Relaxed structures from a DFT study of interstitial W in Ta2O5 (C2/c)

They can include metastable forms and reference structures, such as a clean host or a free molecule. Learned potentials proposed many of the starting structures, and made any amorphous part.

A periodic cell (O50Ta20W, charge +6), relaxed in DD-RSH-CAM:
71
Lattice="6.4114 -7.3006 0.0282 -7.7548 -2.4335 5.341 -5.068 -7.3006 -5.3974" pbc="T T T"
Ta -0.832 -13.498 -4.069
Ta -3.55 -10.867 -4.012
O -5.375 -6.714 -4.049
Ta -3.537 -6.406 -3.829
O -1.734 -10.064 -3.372
O -1.781 -14.949 -3.326
O 2 -11.761 -2.959
O -4.211 -9.401 -2.898
O -0.798 -12.414 -2.595
O -7.18 -10.019 -2.609
O -0.824 -7.524 -2.623
O -3.267 -11.807 -2.099
O 3.12 -9.363 -2.006
O -3.317 -6.928 -2.008
Ta -7.812 -8.588 -1.486
Ta -1.388 -5.998 -1.461
Ta -4.086 -13.338 -1.427
Ta -1.399 -10.928 -1.444
O -6.072 -7.877 -1.362
O 0.377 -10.29 -1.317
O 0.368 -5.367 -1.322
O -6.058 -12.862 -1.156
Ta -4.311 -8.595 -1.249
Ta 2.175 -10.82 -1.073
Ta 2.122 -6.07 -1.148
O -8.825 -11.853 -0.762
O -2.557 -14.3 -0.709
O -2.437 -9.389 -0.7
O 4.035 -6.903 -0.652
O -2.436 -4.484 -0.706
O -4.943 -10.049 -0.17
O -4.935 -5.16 -0.249
O 1.508 -2.726 -0.214
O 1.53 -7.552 -0.093
O -5.043 -14.832 0
O -1.67 -11.945 0.075
O -7.842 -9.515 0.097
O -1.435 -6.981 0.092
O -1.417 -2.125 0.127
O -7.713 -14.159 0.205
O -10.338 -10.161 0.583
O -3.949 -7.651 0.632
O -3.947 -2.764 0.635
W -6.122 -13.506 0.75
O -4.275 -12.571 0.677
O 2.574 -5.17 0.656
Ta -8.537 -10.935 1.197
Ta -2.052 -8.435 1.153
O -6.816 -6.793 1.246
Ta -8.556 -6.111 1.221
Ta -1.958 -3.616 1.193
O -6.671 -11.77 1.307
O -0.328 -9.224 1.28
Ta -5.052 -6.146 1.266
O -0.251 -4.322 1.37
Ta -4.819 -10.701 1.544
Ta 1.399 -8.549 1.466
O -3.052 -5.194 1.934
O -3.096 -10.032 2
O -9.643 -7.648 1.975
O -5.566 -4.652 2.418
O -5.699 -9.401 2.539
O 0.74 -7.031 2.502
O -8.593 -5.106 2.73
O -2.084 -7.571 2.785
O -4.584 -6.958 3.305
O -4.616 -2.113 3.294
Ta -2.914 -6.037 3.614
Ta -2.695 -10.895 3.936
O -0.934 -10.292 3.999
Ta -5.582 -3.717 3.97

A periodic cell (O50Ta20W, charge +5, net moment 1 μB), relaxed in DD-RSH-CAM:
71
Lattice="6.4114 -7.3006 0.0282 -7.7548 -2.4335 5.341 -5.068 -7.3006 -5.3974" pbc="T T T"
Ta -0.845 -13.519 -4.059
Ta -3.581 -10.902 -3.979
O -5.402 -6.745 -4.029
Ta -3.569 -6.364 -3.833
O -1.792 -14.976 -3.321
O -1.765 -10.089 -3.347
O 2.084 -11.818 -2.887
O -4.246 -9.452 -2.859
O -0.803 -12.432 -2.588
O -7.202 -10.045 -2.6
O -0.818 -7.553 -2.585
O -3.286 -11.856 -2.076
O 3.113 -9.377 -1.97
O -3.31 -6.967 -1.997
Ta -7.829 -8.619 -1.468
Ta -4.115 -13.405 -1.409
Ta -1.429 -10.957 -1.428
O -6.088 -7.897 -1.353
Ta -1.408 -6.045 -1.438
O 0.351 -10.327 -1.288
O 0.35 -5.392 -1.291
O -6.075 -12.885 -1.191
Ta -4.319 -8.588 -1.24
Ta 2.151 -10.872 -1.114
Ta 2.106 -6.078 -1.135
O -2.542 -14.322 -0.7
O -8.839 -11.874 -0.735
O -2.46 -9.42 -0.683
O -2.45 -4.519 -0.686
O 4.014 -6.926 -0.638
O -4.949 -5.179 -0.21
O 1.49 -2.741 -0.172
O -4.961 -10.045 -0.142
O 1.517 -7.578 -0.084
O -4.985 -14.899 -0.028
O -1.678 -11.97 0.093
O -7.86 -9.538 0.114
O -1.457 -7.025 0.115
O -1.432 -2.148 0.135
O -7.731 -14.195 0.182
O -10.357 -10.168 0.622
O -3.954 -2.797 0.643
W -6.134 -13.546 0.744
O -4.301 -12.6 0.69
O -3.965 -7.667 0.653
O 2.55 -5.193 0.677
Ta -8.541 -10.968 1.233
Ta -2.079 -8.485 1.184
Ta -8.56 -6.142 1.241
Ta -1.996 -3.636 1.193
O -0.343 -9.251 1.298
O -6.816 -6.809 1.28
Ta -5.05 -6.155 1.308
O -6.719 -11.758 1.414
O -0.283 -4.346 1.373
Ta -4.891 -10.741 1.545
Ta 1.399 -8.598 1.455
O -3.079 -5.217 1.95
O -3.136 -10.068 2.01
O -9.609 -7.675 1.994
O 0.739 -7.072 2.501
O -5.581 -4.669 2.47
O -5.709 -9.405 2.558
O -8.605 -5.13 2.744
O -2.116 -7.601 2.796
O -4.597 -6.977 3.334
O -4.632 -2.135 3.314
Ta -2.91 -6.045 3.647
Ta -2.734 -10.92 3.938
O -0.963 -10.318 4.008
Ta -5.607 -3.721 4.019

A periodic cell (O50Ta20W, charge +4), relaxed in DD-RSH-CAM:
71
Lattice="6.4114 -7.3006 0.0282 -7.7548 -2.4335 5.341 -5.068 -7.3006 -5.3974" pbc="T T T"
Ta -0.84 -13.522 -4.068
Ta -3.586 -10.902 -3.97
O -5.429 -6.787 -4.03
Ta -3.629 -6.215 -3.878
O -1.796 -14.972 -3.33
O -1.772 -10.089 -3.343
O 2.095 -11.862 -2.793
O -4.26 -9.468 -2.845
O -0.797 -12.426 -2.596
O -7.2 -10.039 -2.605
O -0.797 -7.552 -2.585
O -3.279 -11.857 -2.074
O 3.105 -9.376 -1.96
O -3.292 -6.984 -2.006
Ta -7.822 -8.61 -1.467
Ta -4.126 -13.426 -1.436
Ta -1.436 -10.954 -1.432
O -6.083 -7.884 -1.36
Ta -1.447 -6.078 -1.44
O 0.34 -10.314 -1.273
Ta -4.3 -8.546 -1.261
O 0.329 -5.41 -1.29
O -6.065 -12.891 -1.221
Ta 2.138 -10.862 -1.107
Ta 2.085 -6.066 -1.14
O -2.51 -14.301 -0.718
O -8.831 -11.883 -0.722
O -2.464 -9.421 -0.685
O -2.458 -4.525 -0.675
O 4.006 -6.926 -0.64
O -4.917 -14.951 -0.2
O -4.956 -5.156 -0.163
O 1.483 -2.729 -0.158
O -4.954 -10.024 -0.135
O 1.523 -7.592 -0.099
O -1.672 -11.96 0.096
O -7.83 -9.534 0.107
O -1.471 -7.039 0.119
O -1.442 -2.157 0.121
O -7.679 -14.225 0.18
O -10.336 -10.149 0.619
W -6.036 -13.653 0.731
O -4.305 -12.638 0.701
O -3.967 -7.655 0.663
O 2.545 -5.189 0.672
O -3.95 -2.801 0.67
Ta -8.558 -10.958 1.223
Ta -2.108 -8.504 1.201
Ta -8.546 -6.141 1.237
Ta -2.002 -3.64 1.192
O -0.351 -9.244 1.306
O -6.8 -6.797 1.302
O -6.722 -11.796 1.403
Ta 1.399 -8.601 1.446
Ta -5.031 -6.132 1.356
O -0.284 -4.35 1.374
Ta -4.963 -10.76 1.523
O -3.164 -10.083 2.006
O -9.599 -7.653 1.98
O -3.066 -5.222 1.973
O 0.746 -7.042 2.442
O -5.562 -4.655 2.522
O -5.712 -9.399 2.553
O -8.605 -5.126 2.739
O -2.13 -7.614 2.803
O -4.634 -2.111 3.318
O -4.594 -6.978 3.356
Ta -2.889 -6.039 3.682
Ta -2.759 -10.92 3.924
O -0.983 -10.312 4.004
Ta -5.62 -3.674 4.07

A periodic cell (O50Ta20W, charge +3, net moment 1 μB), relaxed in DD-RSH-CAM:
71
Lattice="6.4114 -7.3006 0.0282 -7.7548 -2.4335 5.341 -5.068 -7.3006 -5.3974" pbc="T T T"
Ta -0.815 -13.493 -4.076
Ta -3.601 -10.921 -3.963
O -5.42 -6.804 -4.035
Ta -3.64 -6.168 -3.886
O -1.768 -10.087 -3.351
O -1.79 -14.973 -3.344
O 2.057 -11.868 -2.779
O -4.257 -9.48 -2.832
O -0.799 -12.432 -2.585
O -7.206 -10.041 -2.602
O -0.789 -7.556 -2.586
O -3.275 -11.856 -2.065
O 3.112 -9.38 -1.955
O -3.292 -6.977 -2.013
Ta -7.829 -8.591 -1.471
Ta -4.141 -13.432 -1.416
Ta -1.438 -10.949 -1.434
O -6.079 -7.885 -1.365
Ta -1.449 -6.076 -1.444
O -6.079 -12.841 -1.311
O 0.333 -10.298 -1.279
Ta -4.293 -8.534 -1.263
O 0.329 -5.416 -1.299
Ta 2.091 -6.068 -1.154
Ta 2.123 -10.893 -1.14
O -2.487 -14.291 -0.718
O -8.84 -11.882 -0.718
O -2.46 -9.414 -0.688
O -2.461 -4.537 -0.677
O 3.982 -6.95 -0.643
O -4.908 -14.958 -0.242
O -4.939 -10.022 -0.134
O 1.505 -7.595 -0.105
O -4.957 -5.15 -0.146
O 1.483 -2.72 -0.137
O -7.738 -14.32 0.139
O -1.632 -11.942 0.103
O -7.829 -9.527 0.097
O -1.471 -7.041 0.112
O -1.453 -2.18 0.135
O -10.327 -10.135 0.626
W -6.027 -13.606 0.656
O -4.193 -12.625 0.741
O -3.967 -7.655 0.662
O 2.52 -5.199 0.676
O -3.951 -2.807 0.67
Ta -8.569 -10.949 1.217
Ta -2.1 -8.506 1.209
Ta -8.551 -6.116 1.243
Ta -2.046 -3.673 1.218
O -0.344 -9.233 1.318
O -6.794 -6.78 1.31
O -6.703 -11.79 1.355
Ta 1.421 -8.595 1.437
Ta -5.018 -6.127 1.379
O -0.302 -4.349 1.369
Ta -4.927 -10.776 1.515
O -3.147 -10.082 2.006
O -9.594 -7.643 1.983
O -3.105 -5.234 1.989
O 0.765 -7.046 2.454
O -5.587 -4.648 2.541
O -5.702 -9.427 2.556
O -2.136 -7.605 2.795
O -8.586 -5.125 2.76
O -4.614 -6.99 3.349
O -4.632 -2.113 3.329
Ta -2.878 -6.059 3.759
Ta -2.776 -10.943 3.954
O -0.996 -10.308 4.023
Ta -5.635 -3.66 4.08

A periodic cell (O50Ta20W, charge +2), relaxed in DD-RSH-CAM:
71
Lattice="6.4114 -7.3006 0.0282 -7.7548 -2.4335 5.341 -5.068 -7.3006 -5.3974" pbc="T T T"
Ta -0.798 -13.371 -4.131
O -5.431 -6.751 -4.079
Ta -3.676 -10.964 -3.964
Ta -3.663 -6.108 -4.006
O -1.789 -10.078 -3.373
O -1.786 -14.928 -3.348
O 2.204 -11.908 -2.809
O -4.274 -9.478 -2.836
O -0.801 -12.418 -2.59
O -7.227 -9.999 -2.563
O -0.734 -7.562 -2.643
O -3.282 -11.831 -2.05
O 3.086 -9.347 -2.027
O -3.31 -6.98 -2.025
Ta -7.901 -8.485 -1.513
O -6.058 -12.715 -1.387
Ta -1.468 -10.956 -1.427
O 0.317 -10.265 -1.401
O -6.112 -7.863 -1.392
Ta -1.655 -6.055 -1.396
Ta -4.284 -13.384 -1.294
Ta 2.08 -10.889 -1.288
Ta -4.342 -8.539 -1.268
O 0.27 -5.437 -1.309
Ta 2.149 -6.012 -1.236
O -2.456 -14.248 -0.694
O -8.822 -11.781 -0.735
O -2.473 -9.409 -0.692
O 3.931 -6.937 -0.699
O -2.478 -4.483 -0.676
O -4.953 -14.87 -0.167
O -4.963 -10.009 -0.167
O -4.926 -5.097 -0.18
O 1.465 -7.546 -0.146
O 1.503 -2.681 -0.11
O -7.886 -14.319 0.078
O -1.404 -11.881 0.122
O -1.488 -7.063 0.105
O -1.491 -2.113 0.115
O -7.82 -9.288 0.258
O -3.965 -12.498 0.643
O -10.348 -10.074 0.612
O -3.962 -7.623 0.627
O -3.97 -2.747 0.635
O 2.446 -5.19 0.67
Ta -8.603 -11.113 1.131
Ta -2.124 -8.552 1.215
Ta -8.553 -6.026 1.209
Ta -2.131 -3.569 1.228
O -6.779 -11.608 1.26
O -0.344 -9.189 1.32
O -6.65 -6.763 1.259
O -0.369 -4.297 1.296
Ta -4.98 -10.988 1.38
Ta 1.421 -8.498 1.398
Ta -4.828 -6.003 1.378
O -9.533 -7.712 1.927
O -3.174 -10.064 1.986
O -3.102 -5.18 1.977
W -7.509 -8.355 2.053
O -5.697 -9.398 2.416
O -5.623 -4.611 2.529
O 0.796 -7.04 2.554
O -2.147 -7.562 2.769
O -8.583 -5.136 2.797
O -4.614 -6.934 3.343
O -4.625 -2.099 3.355
Ta -2.812 -10.912 3.903
Ta -2.746 -6.109 3.903
O -1.027 -10.271 3.996
Ta -5.672 -3.632 4.067

A periodic cell (O50Ta20W, charge +1, net moment 1 μB), relaxed in DD-RSH-CAM:
71
Lattice="6.4114 -7.3006 0.0282 -7.7548 -2.4335 5.341 -5.068 -7.3006 -5.3974" pbc="T T T"
Ta -0.797 -13.373 -4.151
O -5.438 -6.76 -4.079
Ta -3.656 -10.949 -3.968
Ta -3.667 -6.107 -3.996
O -1.793 -14.925 -3.365
O -1.791 -10.088 -3.389
O 2.188 -11.901 -2.815
O -4.268 -9.47 -2.833
O -0.805 -12.425 -2.601
O -7.226 -9.983 -2.589
O -0.819 -7.62 -2.571
O -3.286 -11.833 -2.045
O 3.085 -9.347 -2.026
O -3.329 -6.964 -2.014
Ta -7.886 -8.477 -1.527
O -6.062 -12.711 -1.383
Ta -1.466 -10.962 -1.434
O 0.32 -10.272 -1.397
O -6.103 -7.858 -1.381
Ta -1.597 -6.061 -1.409
Ta -4.288 -13.381 -1.285
Ta 2.089 -10.897 -1.283
Ta -4.322 -8.526 -1.267
O 0.295 -5.381 -1.275
Ta 2.128 -6 -1.237
O -2.459 -14.248 -0.705
O -8.846 -11.803 -0.727
O -2.47 -9.41 -0.692
O 3.934 -6.942 -0.699
O -2.477 -4.48 -0.681
O -4.959 -14.871 -0.164
O -4.962 -10.002 -0.164
O -4.926 -5.093 -0.178
O 1.46 -7.541 -0.146
O 1.485 -2.675 -0.115
O -7.88 -14.321 0.074
O -1.401 -11.902 0.102
O -1.459 -7.062 0.128
O -1.487 -2.117 0.106
O -7.861 -9.351 0.184
O -3.972 -12.501 0.642
O -10.36 -10.073 0.619
O -3.95 -7.623 0.63
O -3.971 -2.74 0.633
O 2.449 -5.185 0.669
Ta -8.586 -11.067 1.154
Ta -2.112 -8.528 1.215
Ta -8.531 -6.07 1.206
Ta -2.123 -3.584 1.212
O -6.774 -11.602 1.274
O -0.338 -9.197 1.327
O -6.62 -6.737 1.299
O -0.36 -4.287 1.314
Ta -4.967 -10.981 1.382
Ta 1.422 -8.498 1.398
Ta -4.845 -6.014 1.381
O -9.559 -7.742 1.909
O -3.176 -10.056 1.986
W -7.552 -8.399 2.03
O -3.094 -5.175 1.987
O -5.719 -9.401 2.421
O -5.598 -4.589 2.531
O 0.794 -7.039 2.559
O -2.144 -7.56 2.778
O -8.593 -5.137 2.783
O -4.607 -6.935 3.342
O -4.627 -2.09 3.347
Ta -2.804 -10.918 3.891
Ta -2.758 -6.092 3.905
O -1.022 -10.273 3.994
Ta -5.656 -3.625 4.07

A periodic cell (O50Ta20W), relaxed in DD-RSH-CAM:
71
Lattice="6.4114 -7.3006 0.0282 -7.7548 -2.4335 5.341 -5.068 -7.3006 -5.3974" pbc="T T T"
Ta -0.793 -13.408 -4.118
O -5.413 -6.76 -4.061
Ta -3.597 -10.937 -3.987
Ta -3.658 -6.055 -3.94
O -1.764 -14.936 -3.375
O -1.794 -10.062 -3.373
O 2.114 -11.829 -2.802
O -4.26 -9.477 -2.842
O -0.778 -12.42 -2.573
O -7.185 -10.003 -2.634
O -0.817 -7.539 -2.583
O -3.243 -11.801 -2.056
O 3.156 -9.378 -1.974
O -3.303 -6.961 -2.034
Ta -7.817 -8.542 -1.498
O -6.026 -12.66 -1.447
Ta -1.441 -10.945 -1.442
O -6.051 -7.878 -1.369
Ta -1.461 -6.08 -1.436
Ta -4.144 -13.385 -1.322
O 0.339 -10.257 -1.332
Ta -4.275 -8.55 -1.266
Ta 2.122 -6.077 -1.278
O 0.327 -5.429 -1.342
Ta 2.116 -10.859 -1.172
O -8.875 -11.826 -0.762
O -2.398 -14.273 -0.739
O -2.434 -9.399 -0.691
O 3.995 -6.928 -0.665
O -2.45 -4.52 -0.699
O -4.934 -14.955 -0.313
O -4.904 -10.049 -0.161
O -4.919 -5.12 -0.152
O 1.515 -7.566 -0.125
O 1.485 -2.691 -0.141
O -1.498 -11.924 0.1
O -7.887 -9.459 0.069
O -1.48 -7.041 0.108
O -1.463 -2.165 0.09
O -7.79 -14.275 0.189
W -5.909 -13.344 0.597
O -10.387 -10.073 0.578
O -3.948 -2.77 0.643
O -3.908 -12.656 0.7
O -3.939 -7.648 0.657
O 2.497 -5.186 0.676
Ta -8.653 -10.897 1.197
Ta -8.47 -6.125 1.243
Ta -2.075 -3.661 1.206
O -6.892 -11.644 1.262
O -0.339 -9.188 1.318
Ta -2.125 -8.533 1.257
O -6.693 -6.777 1.308
O -0.311 -4.317 1.317
Ta -4.982 -11.006 1.42
Ta 1.425 -8.496 1.44
Ta -4.922 -6.09 1.4
O -9.547 -7.63 1.949
O -3.111 -10.075 1.998
O -3.101 -5.196 1.98
O 0.794 -7.022 2.482
O -5.599 -4.61 2.514
O -5.67 -9.505 2.558
O -2.12 -7.557 2.806
O -8.515 -5.13 2.761
O -4.603 -6.971 3.337
O -4.614 -2.098 3.305
Ta -2.777 -10.92 3.909
Ta -2.761 -6.034 3.896
O -0.998 -10.283 3.996
Ta -5.626 -3.632 4.055

A periodic cell (O50Ta20W, charge +4, net moment 2 μB), relaxed in DD-RSH-CAM:
71
Lattice="6.4114 -7.3006 0.0282 -7.7548 -2.4335 5.341 -5.068 -7.3006 -5.3974" pbc="T T T"
Ta -0.82 -13.486 -4.073
Ta -3.598 -10.916 -3.976
O -5.398 -6.77 -4.031
Ta -3.59 -6.305 -3.835
O -1.761 -10.084 -3.355
O -1.79 -14.972 -3.34
O 2.08 -11.861 -2.853
O -4.247 -9.467 -2.842
O -0.803 -12.432 -2.583
O -7.21 -10.047 -2.598
O -0.804 -7.556 -2.58
O -3.281 -11.855 -2.07
O 3.118 -9.382 -1.967
O -3.299 -6.975 -2.009
Ta -7.833 -8.601 -1.478
Ta -4.123 -13.41 -1.404
Ta -1.427 -10.947 -1.427
O -6.083 -7.896 -1.36
Ta -1.407 -6.052 -1.438
O -6.085 -12.855 -1.274
O 0.349 -10.314 -1.296
O 0.35 -5.396 -1.297
Ta 2.142 -10.916 -1.163
Ta -4.311 -8.576 -1.241
Ta 2.108 -6.078 -1.149
O -2.525 -14.311 -0.707
O -8.846 -11.872 -0.723
O -2.457 -9.414 -0.686
O -2.451 -4.535 -0.687
O 3.988 -6.951 -0.642
O -4.949 -5.174 -0.187
O 1.488 -2.725 -0.154
O -4.981 -14.885 -0.061
O -4.951 -10.044 -0.142
O 1.502 -7.584 -0.095
O -7.777 -14.302 0.134
O -1.644 -11.955 0.095
O -7.861 -9.526 0.102
O -1.455 -7.028 0.115
O -1.443 -2.174 0.144
O -10.356 -10.139 0.636
O -3.952 -2.809 0.64
W -6.126 -13.498 0.677
O -4.213 -12.595 0.724
O -3.964 -7.665 0.654
O 2.523 -5.2 0.682
Ta -8.554 -10.951 1.226
Ta -2.075 -8.487 1.197
Ta -8.568 -6.123 1.246
Ta -2.041 -3.67 1.214
O -0.334 -9.239 1.309
O -6.808 -6.785 1.289
Ta -5.031 -6.145 1.342
O -6.709 -11.739 1.382
Ta 1.428 -8.604 1.434
O -0.299 -4.346 1.37
Ta -4.87 -10.754 1.536
O -3.125 -10.069 2.011
O -9.591 -7.67 1.995
O -3.111 -5.232 1.972
O 0.763 -7.071 2.503
O -5.601 -4.656 2.495
O -5.699 -9.42 2.556
O -2.126 -7.599 2.793
O -8.591 -5.129 2.76
O -4.616 -6.987 3.334
O -4.633 -2.129 3.324
Ta -2.901 -6.065 3.723
Ta -2.755 -10.941 3.964
O -0.981 -10.31 4.026
Ta -5.625 -3.694 4.033

A periodic cell (O50Ta20W, charge +2, net moment 2 μB), relaxed in DD-RSH-CAM:
71
Lattice="6.4114 -7.3006 0.0282 -7.7548 -2.4335 5.341 -5.068 -7.3006 -5.3974" pbc="T T T"
Ta -0.768 -13.37 -4.125
O -5.403 -6.745 -4.077
Ta -3.674 -10.942 -3.958
Ta -3.643 -6.088 -3.995
O -1.785 -14.923 -3.367
O -1.792 -10.092 -3.389
O 2.228 -11.892 -2.817
O -4.274 -9.468 -2.83
O -0.79 -12.417 -2.581
O -7.23 -9.995 -2.591
O -0.839 -7.65 -2.565
O -3.282 -11.828 -2.048
O 3.088 -9.347 -2.023
O -3.316 -6.952 -2.021
Ta -1.454 -10.912 -1.479
Ta -7.886 -8.478 -1.546
O -6.074 -12.716 -1.394
O 0.33 -10.272 -1.397
O -6.106 -7.85 -1.391
Ta -1.581 -6.09 -1.398
Ta -4.298 -13.379 -1.322
Ta 2.106 -10.909 -1.271
Ta -4.327 -8.511 -1.269
O 0.33 -5.398 -1.294
Ta 2.157 -6.013 -1.161
O -2.454 -14.236 -0.712
O -8.856 -11.812 -0.733
O -2.469 -9.395 -0.7
O 3.942 -6.944 -0.67
O -2.48 -4.503 -0.676
O -4.936 -14.849 -0.161
O -4.961 -9.985 -0.152
O -4.953 -5.105 -0.171
O 1.464 -7.562 -0.143
O 1.481 -2.671 -0.107
O -7.887 -14.324 0.079
O -1.418 -11.852 0.105
O -1.447 -7.059 0.146
O -1.488 -2.14 0.103
O -7.844 -9.358 0.17
O -3.959 -12.477 0.626
O -10.346 -10.058 0.613
O -3.963 -7.618 0.631
O -3.97 -2.756 0.632
O 2.455 -5.192 0.685
Ta -8.59 -11.067 1.12
Ta -8.567 -5.958 1.135
Ta -2.12 -8.535 1.222
Ta -2.13 -3.61 1.217
O -6.773 -11.59 1.279
O -0.345 -9.21 1.327
O -6.716 -6.751 1.309
O -0.364 -4.306 1.313
Ta -4.974 -10.961 1.392
Ta 1.414 -8.525 1.406
Ta -4.883 -6.027 1.386
O -9.46 -7.678 1.905
O -3.183 -10.052 1.994
W -7.52 -8.5 2.046
O -3.133 -5.193 1.981
O -5.705 -9.391 2.452
O 0.788 -7.043 2.537
O -5.63 -4.603 2.532
O -8.601 -5.12 2.748
O -2.149 -7.57 2.784
O -4.626 -6.955 3.341
O -4.632 -2.093 3.338
Ta -2.814 -10.92 3.909
Ta -2.767 -6.105 3.9
O -1.032 -10.277 3.998
Ta -5.671 -3.63 4.067

A periodic cell (O50Ta20W, charge +3, net moment 3 μB), relaxed in DD-RSH-CAM:
71
Lattice="6.4114 -7.3006 0.0282 -7.7548 -2.4335 5.341 -5.068 -7.3006 -5.3974" pbc="T T T"
Ta -0.808 -13.455 -4.094
Ta -3.604 -10.93 -3.976
O -5.403 -6.766 -4.035
Ta -3.597 -6.264 -3.874
O -1.788 -14.962 -3.356
O -1.782 -10.086 -3.356
O 2.103 -11.883 -2.832
O -4.261 -9.487 -2.83
O -0.8 -12.434 -2.578
O -7.207 -10.045 -2.605
O -0.821 -7.554 -2.58
O -3.277 -11.865 -2.059
O 3.115 -9.399 -1.973
O -3.301 -6.985 -2.023
Ta -7.828 -8.591 -1.491
Ta -4.123 -13.435 -1.39
Ta -1.435 -10.958 -1.428
O -6.074 -7.899 -1.358
Ta -1.424 -6.072 -1.432
O -6.064 -12.82 -1.271
O 0.346 -10.315 -1.308
O 0.339 -5.411 -1.302
Ta 2.13 -10.924 -1.16
Ta -4.299 -8.568 -1.248
Ta 2.105 -6.078 -1.17
O -2.49 -14.305 -0.721
O -8.865 -11.858 -0.735
O -2.458 -9.422 -0.684
O -2.457 -4.548 -0.681
O 3.982 -6.955 -0.643
O -4.944 -5.176 -0.174
O -4.964 -14.921 -0.111
O -4.944 -10.045 -0.134
O 1.499 -7.593 -0.11
O 1.479 -2.723 -0.146
O -7.804 -14.289 0.146
O -1.594 -11.955 0.101
O -7.9 -9.501 0.089
O -1.469 -7.048 0.112
O -1.462 -2.193 0.133
O -10.386 -10.135 0.621
O -3.958 -2.815 0.642
W -6.037 -13.414 0.714
O -4.105 -12.593 0.713
O -3.958 -7.669 0.658
O 2.502 -5.205 0.685
Ta -8.592 -10.944 1.219
Ta -2.092 -8.515 1.222
Ta -8.543 -6.128 1.249
Ta -2.057 -3.695 1.223
O -0.334 -9.231 1.315
O -6.776 -6.788 1.304
O -6.778 -11.627 1.367
Ta 1.434 -8.591 1.428
Ta -4.998 -6.141 1.367
O -0.308 -4.355 1.367
Ta -4.909 -10.813 1.516
O -3.135 -10.072 2.018
O -9.579 -7.664 1.982
O -3.116 -5.234 1.994
O 0.764 -7.067 2.493
O -5.613 -4.65 2.499
O -5.664 -9.422 2.559
O -2.125 -7.585 2.793
O -8.576 -5.138 2.765
O -4.638 -2.127 3.315
O -4.612 -6.981 3.35
Ta -2.876 -6.084 3.807
Ta -2.771 -10.95 3.958
O -0.998 -10.315 4.02
Ta -5.634 -3.685 4.033

A periodic cell (O50Ta20W, charge +4, net moment 2 μB), relaxed in HSE06:
71
Lattice="6.4114 -7.3006 0.0282 -7.7548 -2.4335 5.341 -5.068 -7.3006 -5.3974" pbc="T T T"
Ta -0.827 -13.497 -4.063
Ta -3.604 -10.919 -3.982
O -5.408 -6.805 -4.033
Ta -3.602 -6.305 -3.842
O -1.764 -10.092 -3.363
O -1.796 -14.989 -3.343
O 2.068 -11.851 -2.856
O -4.263 -9.458 -2.861
O -0.79 -12.442 -2.566
O -7.192 -10.056 -2.578
O -0.791 -7.563 -2.561
O -3.278 -11.842 -2.063
O 3.121 -9.374 -1.961
O -3.299 -6.967 -2
Ta -7.826 -8.597 -1.468
Ta -4.124 -13.406 -1.41
Ta -1.42 -10.941 -1.424
O -6.084 -7.861 -1.36
Ta -1.406 -6.043 -1.436
O -6.081 -12.824 -1.286
O 0.351 -10.279 -1.294
O 0.348 -5.362 -1.298
Ta 2.139 -10.905 -1.163
Ta -4.316 -8.571 -1.248
Ta 2.102 -6.076 -1.155
O -2.516 -14.303 -0.711
O -8.85 -11.861 -0.727
O -2.456 -9.405 -0.692
O -2.451 -4.525 -0.69
O 3.985 -6.947 -0.648
O -4.964 -10.053 -0.161
O -4.964 -5.18 -0.204
O 1.471 -2.735 -0.172
O -4.977 -14.906 -0.093
O 1.482 -7.595 -0.115
O -7.787 -14.31 0.144
O -1.623 -11.944 0.112
O -7.846 -9.515 0.122
O -1.439 -7.016 0.131
O -1.426 -2.165 0.165
O -10.357 -10.149 0.642
W -6.122 -13.506 0.667
O -4.199 -12.596 0.73
O -3.961 -7.673 0.661
O 2.515 -5.209 0.688
O -3.948 -2.816 0.656
Ta -8.552 -10.954 1.235
Ta -2.067 -8.487 1.202
Ta -2.032 -3.674 1.222
O -0.337 -9.275 1.31
O -6.809 -6.82 1.289
Ta -5.039 -6.153 1.333
Ta -8.561 -6.126 1.252
O -6.712 -11.752 1.39
Ta 1.418 -8.61 1.43
O -0.299 -4.38 1.371
Ta -4.867 -10.757 1.529
O -3.117 -10.077 2.004
O -9.592 -7.673 1.987
O -3.118 -5.236 1.958
O -5.713 -9.413 2.538
O 0.748 -7.065 2.485
O -5.618 -4.649 2.476
O -2.111 -7.609 2.812
O -8.573 -5.137 2.78
O -4.618 -6.982 3.336
O -4.629 -2.124 3.331
Ta -2.896 -6.053 3.725
Ta -2.749 -10.938 3.973
O -0.98 -10.278 4.026
Ta -5.629 -3.693 4.026
